Relaxed structures from a DFT study of Si on Ir's site at the 1/2⟨110⟩ edge dislocation in Ir (Fm-3m)

They can include metastable forms and reference structures, such as a clean host or a free molecule. Learned potentials proposed many of the starting structures, and made any amorphous part.

The defect in the dipole's cell (Ir743Si), relaxed in PBEsol with the first 504 atoms held:
744
Lattice="42.242 0 0 0.0701 26.5451 2.3458 0 0 9.383" pbc="T T T"
Ir 19.674 1.133 0.743
Ir 2.668 1.22 0.73
Ir 16.853 1.278 0.72
Ir 5.489 1.352 0.706
Ir 8.315 1.439 0.677
Ir 11.181 1.449 0.669
Ir 14.026 1.4 0.69
Ir 28.224 7.383 0.734
Ir 30.926 7.353 0.733
Ir 33.63 7.372 0.733
Ir 36.332 7.435 0.734
Ir 25.526 7.457 0.736
Ir 39.026 7.532 0.736
Ir 22.84 7.565 0.741
Ir 41.702 7.654 0.747
Ir 33.708 0.748 0.805
Ir 36.507 0.834 0.788
Ir 39.303 0.955 0.769
Ir 42.103 1.085 0.75
Ir 20.177 7.7 0.76
Ir 2.107 7.796 0.775
Ir 17.555 7.863 0.803
Ir 4.707 7.96 0.83
Ir 7.276 8.044 0.896
Ir 9.841 8.022 0.949
Ir 12.414 8.031 0.931
Ir 14.977 8.009 0.867
Ir 6.8 3.602 1.431
Ir 9.733 3.622 1.377
Ir 12.665 3.618 1.392
Ir 26.747 3.003 1.547
Ir 23.969 3.109 1.533
Ir 37.836 3.08 1.538
Ir 21.181 3.238 1.515
Ir 40.616 3.198 1.523
Ir 1.162 3.329 1.503
Ir 18.383 3.382 1.49
Ir 3.962 3.468 1.474
Ir 15.565 3.534 1.456
Ir 34.949 9.616 1.505
Ir 37.622 9.698 1.511
Ir 40.283 9.813 1.522
Ir 0.686 9.95 1.541
Ir 40.096 16.521 1.542
Ir 29.52 2.937 1.554
Ir 32.292 2.931 1.555
Ir 35.063 2.984 1.55
Ir 18.97 10.005 1.554
Ir 3.313 10.1 1.57
Ir 5.931 10.223 1.606
Ir 13.737 10.248 1.623
Ir 16.351 10.158 1.589
Ir 8.541 10.271 1.633
Ir 11.137 10.272 1.638
Ir 0.492 16.664 1.564
Ir 3.149 16.787 1.577
Ir 5.818 16.881 1.584
Ir 8.494 16.936 1.588
Ir 11.169 16.945 1.59
Ir 13.844 16.908 1.586
Ir 8.284 5.759 2.011
Ir 11.192 5.761 1.983
Ir 14.15 5.728 2.069
Ir 17.116 5.632 2.23
Ir 5.264 5.703 2.182
Ir 30.916 5.138 2.314
Ir 25.435 5.249 2.306
Ir 28.178 5.171 2.312
Ir 33.652 5.159 2.313
Ir 36.393 5.227 2.308
Ir 39.138 5.327 2.3
Ir 22.684 5.359 2.296
Ir 41.892 5.447 2.288
Ir 19.923 5.49 2.277
Ir 2.424 5.579 2.26
Ir 36.253 11.873 2.282
Ir 38.904 11.98 2.296
Ir 41.544 12.115 2.315
Ir 1.937 12.261 2.339
Ir 38.68 18.671 2.3
Ir 41.312 18.822 2.337
Ir 40.864 25.39 2.347
Ir 1.424 25.523 2.329
Ir 4.221 25.648 2.309
Ir 18.241 25.573 2.321
Ir 7.017 25.749 2.291
Ir 15.44 25.696 2.301
Ir 9.823 25.798 2.282
Ir 12.638 25.779 2.285
Ir 17.726 12.317 2.352
Ir 4.569 12.395 2.368
Ir 15.094 12.433 2.383
Ir 7.204 12.476 2.398
Ir 9.835 12.503 2.415
Ir 12.462 12.49 2.409
Ir 1.739 18.95 2.353
Ir 4.428 19.056 2.357
Ir 7.128 19.131 2.358
Ir 15.235 19.091 2.356
Ir 9.832 19.166 2.358
Ir 12.534 19.152 2.358
Ir 38.052 25.254 2.368
Ir 6.901 1.404 3.036
Ir 12.611 1.437 3.022
Ir 9.741 1.451 3.015
Ir 35.109 0.785 3.143
Ir 37.904 0.892 3.124
Ir 40.702 1.019 3.105
Ir 21.08 1.062 3.099
Ir 1.263 1.153 3.086
Ir 18.266 1.205 3.077
Ir 4.078 1.289 3.065
Ir 15.44 1.345 3.052
Ir 26.874 7.415 3.08
Ir 29.575 7.362 3.079
Ir 32.278 7.357 3.079
Ir 34.981 7.399 3.079
Ir 24.181 7.507 3.083
Ir 37.68 7.48 3.08
Ir 21.505 7.63 3.094
Ir 40.367 7.59 3.086
Ir 0.788 7.722 3.104
Ir 18.86 7.777 3.123
Ir 3.413 7.877 3.145
Ir 37.529 14.145 3.074
Ir 40.161 14.284 3.102
Ir 0.554 14.429 3.126
Ir 3.196 14.561 3.144
Ir 16.465 14.604 3.149
Ir 0.226 21.094 3.146
Ir 2.979 21.211 3.135
Ir 5.723 21.307 3.128
Ir 13.938 21.339 3.125
Ir 8.463 21.368 3.123
Ir 11.2 21.38 3.123
Ir 16.264 7.949 3.179
Ir 5.994 8.019 3.209
Ir 13.695 8.034 3.247
Ir 5.849 14.661 3.157
Ir 8.505 14.715 3.168
Ir 11.159 14.723 3.171
Ir 13.813 14.687 3.163
Ir 39.701 20.963 3.17
Ir 8.557 8.041 3.273
Ir 11.129 8.018 3.297
Ir 8.262 3.624 3.741
Ir 11.193 3.619 3.722
Ir 19.783 3.308 3.849
Ir 2.56 3.398 3.836
Ir 5.374 3.54 3.803
Ir 16.979 3.456 3.82
Ir 14.134 3.597 3.773
Ir 33.611 9.59 3.849
Ir 30.906 2.926 3.9
Ir 28.134 2.964 3.897
Ir 33.677 2.951 3.899
Ir 36.449 3.028 3.89
Ir 25.36 3.052 3.886
Ir 39.225 3.137 3.877
Ir 22.576 3.172 3.871
Ir 42.009 3.262 3.859
Ir 36.286 9.652 3.853
Ir 38.954 9.752 3.861
Ir 20.285 9.927 3.886
Ir 41.608 9.879 3.876
Ir 2.001 10.024 3.9
Ir 17.659 10.085 3.916
Ir 4.623 10.17 3.934
Ir 38.783 16.446 3.872
Ir 41.413 16.594 3.9
Ir 1.818 16.728 3.917
Ir 4.482 16.838 3.927
Ir 7.156 16.914 3.933
Ir 9.832 16.946 3.935
Ir 12.507 16.933 3.934
Ir 15.18 16.873 3.929
Ir 40.962 23.214 3.93
Ir 1.507 23.342 3.911
Ir 4.286 23.459 3.897
Ir 7.058 23.548 3.886
Ir 15.374 23.501 3.892
Ir 9.83 23.593 3.882
Ir 12.601 23.575 3.884
Ir 15.043 10.213 3.953
Ir 7.238 10.257 3.968
Ir 9.84 10.274 3.984
Ir 12.435 10.265 3.979
Ir 38.165 23.075 3.957
Ir 9.744 5.763 4.33
Ir 6.777 5.737 4.43
Ir 12.648 5.752 4.35
Ir 15.676 5.691 4.517
Ir 24.061 5.301 4.647
Ir 37.765 5.274 4.65
Ir 21.305 5.423 4.634
Ir 40.514 5.385 4.641
Ir 1.031 5.513 4.623
Ir 3.833 5.646 4.58
Ir 18.526 5.561 4.604
Ir 37.58 11.921 4.634
Ir 5.619 25.703 4.646
Ir 14.04 25.745 4.637
Ir 8.418 25.781 4.63
Ir 11.232 25.798 4.628
Ir 29.547 5.148 4.66
Ir 32.284 5.142 4.66
Ir 26.807 5.205 4.655
Ir 35.022 5.188 4.657
Ir 40.225 12.045 4.651
Ir 0.62 12.187 4.672
Ir 3.253 12.332 4.699
Ir 5.886 12.443 4.729
Ir 16.41 12.382 4.713
Ir 13.778 12.468 4.744
Ir 39.99 18.75 4.668
Ir 0.401 18.888 4.692
Ir 3.081 19.006 4.701
Ir 5.777 19.098 4.703
Ir 13.885 19.127 4.703
Ir 8.48 19.154 4.704
Ir 11.183 19.165 4.704
Ir 36.641 25.188 4.726
Ir 39.46 25.323 4.703
Ir 42.266 25.457 4.684
Ir 2.823 25.587 4.665
Ir 16.84 25.638 4.656
Ir 8.52 12.495 4.755
Ir 11.148 12.501 4.761
Ir 19.675 1.132 5.434
Ir 42.103 1.085 5.442
Ir 2.668 1.22 5.422
Ir 16.853 1.279 5.411
Ir 5.489 1.353 5.398
Ir 8.315 1.439 5.369
Ir 11.181 1.449 5.36
Ir 14.027 1.4 5.381
Ir 28.224 7.383 5.425
Ir 30.926 7.353 5.424
Ir 33.63 7.372 5.425
Ir 36.332 7.435 5.425
Ir 25.526 7.457 5.427
Ir 39.026 7.532 5.428
Ir 22.84 7.565 5.433
Ir 41.702 7.653 5.439
Ir 38.845 14.211 5.434
Ir 33.708 0.748 5.496
Ir 36.507 0.834 5.479
Ir 39.303 0.955 5.46
Ir 20.177 7.7 5.451
Ir 2.107 7.796 5.467
Ir 17.555 7.863 5.494
Ir 4.706 7.96 5.521
Ir 41.478 14.357 5.46
Ir 1.874 14.498 5.481
Ir 4.521 14.617 5.497
Ir 7.177 14.694 5.509
Ir 9.832 14.725 5.517
Ir 12.485 14.711 5.514
Ir 15.139 14.652 5.502
Ir 38.296 20.897 5.538
Ir 41.089 21.03 5.501
Ir 1.604 21.155 5.486
Ir 4.352 21.263 5.477
Ir 7.094 21.343 5.471
Ir 15.309 21.3 5.474
Ir 9.832 21.38 5.468
Ir 12.568 21.366 5.469
Ir 7.276 8.044 5.588
Ir 9.841 8.022 5.641
Ir 12.414 8.031 5.622
Ir 14.977 8.009 5.559
Ir 15.564 3.534 6.148
Ir 6.8 3.602 6.122
Ir 9.733 3.622 6.068
Ir 12.665 3.618 6.084
Ir 29.52 2.937 6.245
Ir 32.292 2.931 6.246
Ir 26.747 3.003 6.238
Ir 35.063 2.984 6.241
Ir 23.969 3.109 6.225
Ir 37.836 3.08 6.229
Ir 21.181 3.238 6.207
Ir 40.616 3.198 6.214
Ir 1.162 3.329 6.194
Ir 18.384 3.381 6.181
Ir 3.962 3.468 6.166
Ir 34.949 9.616 6.197
Ir 37.622 9.698 6.203
Ir 40.283 9.813 6.213
Ir 0.686 9.95 6.232
Ir 18.97 10.005 6.245
Ir 40.096 16.521 6.234
Ir 2.897 23.403 6.249
Ir 16.763 23.449 6.244
Ir 5.673 23.508 6.236
Ir 13.988 23.544 6.232
Ir 8.444 23.577 6.229
Ir 11.215 23.592 6.228
Ir 3.313 10.1 6.262
Ir 5.931 10.223 6.298
Ir 13.737 10.248 6.314
Ir 16.351 10.158 6.28
Ir 8.541 10.271 6.324
Ir 11.137 10.272 6.33
Ir 0.492 16.664 6.256
Ir 3.149 16.787 6.269
Ir 5.818 16.881 6.276
Ir 8.494 16.936 6.28
Ir 11.169 16.945 6.281
Ir 13.844 16.908 6.277
Ir 39.565 23.145 6.288
Ir 0.115 23.28 6.266
Ir 8.284 5.759 6.702
Ir 11.192 5.761 6.675
Ir 14.15 5.728 6.76
Ir 17.116 5.632 6.922
Ir 5.264 5.703 6.873
Ir 30.916 5.138 7.006
Ir 25.435 5.249 6.998
Ir 28.178 5.17 7.004
Ir 33.652 5.159 7.005
Ir 36.393 5.227 7
Ir 39.138 5.327 6.992
Ir 22.684 5.359 6.987
Ir 41.892 5.447 6.98
Ir 19.923 5.49 6.968
Ir 2.424 5.579 6.952
Ir 36.253 11.873 6.973
Ir 38.904 11.98 6.988
Ir 41.544 12.115 7.006
Ir 1.936 12.261 7.031
Ir 17.726 12.317 7.043
Ir 38.68 18.671 6.992
Ir 41.312 18.822 7.029
Ir 1.739 18.95 7.044
Ir 4.428 19.056 7.048
Ir 7.128 19.131 7.049
Ir 15.235 19.091 7.048
Ir 9.832 19.166 7.05
Ir 12.534 19.152 7.049
Ir 40.864 25.39 7.039
Ir 1.424 25.523 7.02
Ir 4.221 25.648 7.001
Ir 18.241 25.573 7.013
Ir 7.017 25.749 6.983
Ir 15.441 25.696 6.992
Ir 9.823 25.798 6.973
Ir 12.638 25.779 6.977
Ir 4.569 12.395 7.059
Ir 15.094 12.433 7.075
Ir 7.204 12.476 7.089
Ir 9.835 12.503 7.106
Ir 12.462 12.49 7.101
Ir 38.052 25.254 7.06
Ir 15.44 1.345 7.743
Ir 6.901 1.405 7.728
Ir 12.611 1.437 7.714
Ir 9.741 1.451 7.706
Ir 35.109 0.785 7.834
Ir 37.904 0.892 7.816
Ir 40.702 1.019 7.797
Ir 21.08 1.062 7.791
Ir 1.264 1.153 7.778
Ir 18.266 1.205 7.769
Ir 4.078 1.289 7.756
Ir 26.874 7.415 7.772
Ir 29.575 7.362 7.77
Ir 32.278 7.357 7.77
Ir 34.981 7.399 7.771
Ir 24.181 7.507 7.775
Ir 37.68 7.48 7.772
Ir 21.505 7.63 7.786
Ir 40.367 7.59 7.777
Ir 0.788 7.722 7.796
Ir 18.86 7.777 7.815
Ir 3.413 7.877 7.837
Ir 37.529 14.145 7.766
Ir 40.161 14.284 7.794
Ir 0.554 14.429 7.817
Ir 3.196 14.561 7.835
Ir 16.465 14.604 7.841
Ir 5.849 14.661 7.849
Ir 0.226 21.094 7.838
Ir 2.979 21.211 7.827
Ir 5.723 21.307 7.819
Ir 13.938 21.339 7.817
Ir 8.463 21.368 7.815
Ir 11.2 21.38 7.814
Ir 16.264 7.949 7.87
Ir 5.994 8.019 7.9
Ir 13.695 8.034 7.938
Ir 8.505 14.715 7.86
Ir 11.159 14.723 7.863
Ir 13.813 14.687 7.855
Ir 39.701 20.963 7.862
Ir 8.558 8.041 7.964
Ir 11.129 8.018 7.988
Ir 8.262 3.625 8.433
Ir 11.194 3.619 8.413
Ir 19.783 3.308 8.541
Ir 2.56 3.398 8.527
Ir 5.374 3.54 8.494
Ir 16.979 3.456 8.511
Ir 14.134 3.597 8.465
Ir 33.611 9.59 8.54
Ir 36.286 9.652 8.545
Ir 30.906 2.926 8.592
Ir 28.134 2.964 8.589
Ir 33.677 2.951 8.591
Ir 36.449 3.028 8.582
Ir 25.359 3.052 8.578
Ir 39.225 3.137 8.568
Ir 22.576 3.172 8.562
Ir 42.009 3.262 8.551
Ir 38.954 9.752 8.553
Ir 20.285 9.927 8.577
Ir 41.608 9.879 8.567
Ir 2.001 10.024 8.591
Ir 17.659 10.085 8.608
Ir 4.623 10.17 8.625
Ir 15.043 10.213 8.644
Ir 38.783 16.446 8.564
Ir 41.413 16.594 8.592
Ir 1.818 16.728 8.609
Ir 4.482 16.838 8.619
Ir 7.156 16.914 8.624
Ir 9.832 16.946 8.627
Ir 12.507 16.933 8.625
Ir 15.18 16.873 8.62
Ir 38.165 23.075 8.649
Ir 40.962 23.214 8.622
Ir 1.507 23.342 8.603
Ir 4.286 23.459 8.588
Ir 7.058 23.548 8.577
Ir 15.374 23.501 8.583
Ir 9.83 23.593 8.574
Ir 12.601 23.575 8.575
Ir 7.238 10.257 8.659
Ir 9.84 10.274 8.675
Ir 12.435 10.265 8.671
Ir 9.744 5.764 9.022
Ir 12.648 5.752 9.041
Ir 6.776 5.737 9.122
Ir 15.676 5.691 9.209
Ir 26.807 5.205 9.347
Ir 35.022 5.188 9.348
Ir 24.061 5.301 9.339
Ir 37.765 5.274 9.342
Ir 21.305 5.423 9.326
Ir 40.515 5.385 9.332
Ir 1.031 5.513 9.315
Ir 3.833 5.646 9.271
Ir 18.526 5.561 9.295
Ir 37.58 11.921 9.326
Ir 40.225 12.045 9.342
Ir 16.84 25.638 9.348
Ir 5.619 25.703 9.337
Ir 14.04 25.745 9.329
Ir 8.418 25.781 9.322
Ir 11.232 25.798 9.319
Ir 29.547 5.148 9.351
Ir 32.284 5.142 9.352
Ir 0.62 12.187 9.363
Ir 3.253 12.332 9.39
Ir 5.886 12.443 9.421
Ir 16.41 12.382 9.404
Ir 8.52 12.495 9.446
Ir 13.777 12.468 9.436
Ir 39.99 18.75 9.36
Ir 0.401 18.888 9.384
Ir 3.081 19.006 9.393
Ir 5.777 19.098 9.395
Ir 13.885 19.127 9.395
Ir 8.48 19.154 9.395
Ir 11.183 19.165 9.395
Ir 36.641 25.188 9.417
Ir 39.46 25.323 9.395
Ir 42.266 25.457 9.375
Ir 2.823 25.587 9.356
Ir 11.148 12.501 9.452
Ir 38.845 14.211 10.126
Ir 41.478 14.357 10.152
Ir 1.874 14.498 10.172
Ir 4.521 14.617 10.188
Ir 7.177 14.694 10.201
Ir 9.832 14.725 10.209
Ir 12.485 14.711 10.206
Ir 15.139 14.652 10.194
Ir 38.296 20.897 10.23
Ir 41.089 21.03 10.192
Ir 1.604 21.155 10.178
Ir 4.352 21.263 10.168
Ir 7.094 21.343 10.162
Ir 15.309 21.3 10.166
Ir 9.832 21.38 10.16
Ir 12.568 21.366 10.161
Ir 2.897 23.403 10.941
Ir 16.763 23.449 10.936
Ir 5.673 23.508 10.928
Ir 13.988 23.544 10.924
Ir 8.444 23.577 10.92
Ir 11.215 23.592 10.92
Ir 39.565 23.145 10.979
Ir 0.115 23.28 10.957
Ir 30.894 0.718 0.808
Ir 28.086 0.757 0.802
Ir 25.287 0.857 0.783
Ir 22.491 0.985 0.761
Ir 32.236 16.258 1.445
Ir 26.925 9.633 1.506
Ir 29.598 9.582 1.501
Ir 32.273 9.578 1.501
Ir 24.257 9.725 1.515
Ir 21.603 9.853 1.53
Ir 27.039 16.296 1.482
Ir 29.631 16.271 1.452
Ir 34.848 16.275 1.47
Ir 24.431 16.395 1.52
Ir 37.468 16.374 1.507
Ir 21.813 16.57 1.549
Ir 19.173 16.711 1.571
Ir 16.514 16.827 1.58
Ir 28.318 18.543 2.071
Ir 30.926 18.511 2.114
Ir 33.515 18.477 2.161
Ir 36.087 18.518 2.235
Ir 28.289 11.822 2.269
Ir 30.941 11.798 2.262
Ir 33.596 11.813 2.269
Ir 25.633 11.891 2.285
Ir 22.988 12.014 2.302
Ir 20.355 12.164 2.325
Ir 25.774 18.488 2.33
Ir 23.228 18.713 2.322
Ir 21.05 25.433 2.341
Ir 20.595 18.866 2.353
Ir 17.925 18.994 2.356
Ir 26.699 25.143 2.39
Ir 29.527 25.07 2.413
Ir 32.408 25.08 2.422
Ir 35.232 25.133 2.394
Ir 23.88 25.273 2.357
Ir 29.63 14.031 3.021
Ir 32.257 14.024 3.02
Ir 34.891 14.055 3.041
Ir 26.687 0.8 3.14
Ir 23.888 0.921 3.119
Ir 27 14.062 3.053
Ir 24.369 14.172 3.083
Ir 21.74 14.329 3.112
Ir 19.108 14.479 3.134
Ir 19.435 21.14 3.146
Ir 16.683 21.254 3.133
Ir 29.49 0.734 3.152
Ir 32.306 0.728 3.154
Ir 36.879 20.834 3.229
Ir 25.03 20.853 3.221
Ir 22.199 21.003 3.169
Ir 28.045 20.776 3.413
Ir 30.972 20.763 3.44
Ir 33.877 20.767 3.397
Ir 28.261 9.601 3.849
Ir 30.935 9.574 3.846
Ir 28.349 16.27 3.807
Ir 30.943 16.256 3.791
Ir 33.545 16.255 3.801
Ir 36.161 16.313 3.833
Ir 25.59 9.673 3.856
Ir 22.928 9.786 3.867
Ir 25.739 16.323 3.86
Ir 23.122 16.482 3.886
Ir 20.495 16.641 3.91
Ir 17.845 16.773 3.922
Ir 20.945 23.258 3.926
Ir 18.155 23.391 3.907
Ir 26.578 22.946 3.986
Ir 29.505 22.904 4.044
Ir 35.339 22.937 3.993
Ir 23.745 23.106 3.951
Ir 32.427 22.903 4.056
Ir 29.66 18.516 4.449
Ir 32.239 18.498 4.467
Ir 34.805 18.48 4.544
Ir 29.616 11.804 4.61
Ir 32.269 11.798 4.61
Ir 34.924 11.837 4.621
Ir 24.309 11.947 4.639
Ir 26.961 11.858 4.619
Ir 27.097 18.488 4.556
Ir 24.531 18.623 4.643
Ir 37.38 18.587 4.615
Ir 21.671 12.088 4.66
Ir 19.041 12.242 4.684
Ir 21.921 18.793 4.69
Ir 19.265 18.933 4.698
Ir 16.583 19.046 4.703
Ir 25.284 25.21 4.718
Ir 22.459 25.36 4.698
Ir 19.645 25.504 4.677
Ir 28.11 25.096 4.753
Ir 30.963 25.073 4.768
Ir 33.822 25.094 4.755
Ir 28.318 14.043 5.381
Ir 30.946 14.022 5.362
Ir 33.574 14.032 5.375
Ir 25.682 14.109 5.419
Ir 36.21 14.092 5.403
Ir 23.055 14.253 5.444
Ir 30.898 0.722 5.501
Ir 28.087 0.759 5.494
Ir 25.289 0.857 5.475
Ir 22.487 0.99 5.455
Ir 20.426 14.407 5.47
Ir 17.788 14.547 5.488
Ir 23.603 20.932 5.536
Ir 20.815 21.075 5.501
Ir 18.059 21.2 5.486
Ir 26.503 20.809 5.651
Ir 35.394 20.793 5.658
Ir 29.524 20.769 5.771
Ir 32.405 20.758 5.785
Ir 29.656 16.244 6.146
Ir 32.246 16.251 6.14
Ir 26.925 9.635 6.197
Ir 29.599 9.582 6.192
Ir 32.272 9.581 6.194
Ir 24.256 9.725 6.207
Ir 21.605 9.856 6.222
Ir 27.05 16.287 6.172
Ir 34.853 16.274 6.161
Ir 24.437 16.408 6.221
Ir 37.471 16.373 6.199
Ir 21.818 16.569 6.25
Ir 19.175 16.711 6.264
Ir 16.515 16.828 6.272
Ir 25.161 23.027 6.316
Ir 36.758 23.005 6.317
Ir 22.347 23.185 6.284
Ir 19.549 23.326 6.262
Ir 28.026 22.903 6.37
Ir 30.967 22.91 6.403
Ir 33.894 22.902 6.372
Ir 28.404 18.474 6.794
Ir 30.951 18.508 6.793
Ir 33.526 18.477 6.851
Ir 36.092 18.519 6.926
Ir 28.287 11.822 6.96
Ir 30.938 11.805 6.957
Ir 33.595 11.815 6.961
Ir 25.636 11.888 6.978
Ir 22.992 12.024 6.996
Ir 20.356 12.166 7.017
Ir 25.865 18.54 6.974
Ir 23.263 18.717 7.017
Ir 20.607 18.866 7.037
Ir 17.931 18.994 7.047
Ir 21.051 25.433 7.033
Ir 26.695 25.141 7.082
Ir 29.527 25.079 7.108
Ir 32.401 25.076 7.109
Ir 35.232 25.133 7.086
Ir 23.871 25.284 7.056
Ir 29.632 14.026 7.717
Ir 32.257 14.027 7.715
Ir 27.002 14.077 7.743
Ir 34.891 14.057 7.733
Ir 29.488 0.731 7.843
Ir 32.307 0.729 7.846
Ir 26.687 0.801 7.831
Ir 23.891 0.919 7.81
Ir 24.369 14.17 7.773
Ir 21.742 14.332 7.805
Ir 19.109 14.48 7.825
Ir 19.438 21.139 7.838
Ir 16.683 21.254 7.825
Ir 36.882 20.834 7.92
Ir 24.984 20.856 7.893
Ir 22.202 21.001 7.86
Ir 28.11 20.749 8.101
Ir 30.956 20.762 8.129
Ir 33.877 20.77 8.089
Ir 28.261 9.602 8.54
Ir 30.935 9.575 8.537
Ir 25.59 9.673 8.548
Ir 25.746 16.323 8.547
Ir 28.332 16.29 8.505
Ir 30.936 16.264 8.484
Ir 33.542 16.255 8.492
Ir 36.158 16.316 8.525
Ir 22.928 9.786 8.558
Ir 23.136 16.498 8.58
Ir 20.499 16.642 8.601
Ir 17.847 16.774 8.614
Ir 20.948 23.258 8.618
Ir 18.156 23.39 8.599
Ir 26.593 22.923 8.682
Ir 32.42 22.902 8.739
Ir 35.342 22.937 8.684
Ir 23.754 23.109 8.651
Ir 29.517 22.919 8.755
Si 27.119 18.548 9.178
Ir 29.588 18.539 9.153
Ir 32.217 18.497 9.16
Ir 34.788 18.482 9.232
Ir 29.614 11.805 9.303
Ir 32.267 11.802 9.303
Ir 34.923 11.838 9.312
Ir 24.309 11.948 9.332
Ir 26.96 11.856 9.314
Ir 37.373 18.589 9.307
Ir 21.669 12.085 9.35
Ir 19.04 12.242 9.375
Ir 24.658 18.647 9.351
Ir 21.95 18.795 9.379
Ir 19.287 18.933 9.391
Ir 16.591 19.047 9.394
Ir 28.104 25.096 9.442
Ir 33.821 25.092 9.444
Ir 25.29 25.204 9.409
Ir 22.457 25.361 9.39
Ir 19.646 25.504 9.368
Ir 30.968 25.078 9.462
Ir 28.315 14.045 10.071
Ir 30.939 14.031 10.056
Ir 33.571 14.036 10.067
Ir 25.685 14.115 10.103
Ir 36.209 14.094 10.095
Ir 23.055 14.25 10.133
Ir 20.427 14.407 10.161
Ir 17.788 14.546 10.179
Ir 23.593 20.927 10.229
Ir 20.82 21.074 10.19
Ir 18.06 21.199 10.176
Ir 26.488 20.69 10.303
Ir 35.396 20.793 10.347
Ir 29.555 20.789 10.479
Ir 32.412 20.755 10.472
Ir 27.997 22.883 11.047
Ir 25.17 23.012 11.002
Ir 36.757 23.005 11.01
Ir 22.347 23.183 10.977
Ir 19.548 23.326 10.954
Ir 30.998 22.914 11.1
Ir 33.892 22.902 11.06
